Relaxed structures: Pnnm Bi2O2S(021) on P-3m1 La2O3(01-11)

1 cell of Bi2O2S(021) on 2 of La2O3(01-11), with [100] along [2-1-10]; the film is strained by +1.4% and −1.8% in the plane and +0.6% along its normal. The learned potential PET-MAD placed the film on the substrate, for up to three pairs of terminations. DFT then relaxed up to 6 Å on each side of the interface, with the rest of the substrate held and the rest of the film rigid, and the same atoms of each slab alone.

The strained slab of Pnnm Bi2O2S(021) alone (28 Bi, 28 O and 14 S atoms), relaxed in r2SCAN+rVV10:
70
Lattice="3.9241 0 0 0 13.9259 0 0 0 35.84" pbc="T T F"
Bi 0.708 7.067 6.772
O 2.891 5.776 7.16
S 2.898 9.01 7.385
O 2.452 12.692 7.471
Bi 0.188 11.624 8.166
Bi 2.443 0.796 8.401
O 0.899 6.668 8.867
O 0.506 13.757 9.007
S 0.775 3.238 9.057
Bi 2.896 5.364 9.238
Bi 1.004 8.632 10.018
S 2.865 11.166 10.523
O 2.477 0.708 10.583
O 2.923 7.667 10.666
Bi 0.423 13.678 11.324
Bi 2.259 2.969 11.625
O 0.497 1.765 12.256
O 0.962 8.654 12.287
S 0.687 5.132 12.351
Bi 3.021 7.606 12.915
Bi 1.064 10.765 13.21
O 2.428 2.703 13.877
O 2.914 9.704 13.866
S 2.677 13.154 13.868
Bi 0.356 1.664 14.54
Bi 2.315 4.819 14.829
O 0.467 3.762 15.487
S 0.712 7.217 15.494
O 0.954 10.687 15.499
Bi 3.021 9.644 16.16
Bi 1.064 12.803 16.455
S 2.677 1.267 17.113
O 2.428 4.742 17.123
O 2.914 11.743 17.111
Bi 0.356 3.703 17.785
Bi 2.315 6.858 18.075
O 0.467 5.801 18.733
S 0.712 9.256 18.74
O 0.954 12.725 18.744
Bi 3.021 11.683 19.406
Bi 1.064 0.916 19.701
S 2.677 3.305 20.358
O 2.428 6.781 20.368
O 2.914 13.782 20.357
Bi 0.356 5.742 21.03
Bi 2.315 8.897 21.32
O 0.954 0.838 21.99
O 0.467 7.84 21.978
S 0.712 11.295 21.985
Bi 3.021 13.722 22.651
Bi 1.064 2.955 22.946
O 2.914 1.895 23.602
S 2.677 5.344 23.604
O 2.428 8.82 23.614
Bi 0.255 7.627 24.284
Bi 2.338 10.838 24.531
O 0.958 2.904 25.218
O 0.464 9.869 25.258
S 0.849 13.331 25.314
Bi 3.022 1.881 25.876
Bi 1.026 5.119 26.514
S 2.634 7.407 26.721
O 2.888 3.912 26.948
O 2.409 10.742 26.853
Bi 0.431 9.72 27.449
Bi 2.116 12.82 27.708
S 0.819 1.576 28.428
O 0.41 11.784 28.371
O 0.922 4.804 28.631
Bi 3.08 3.557 29.061
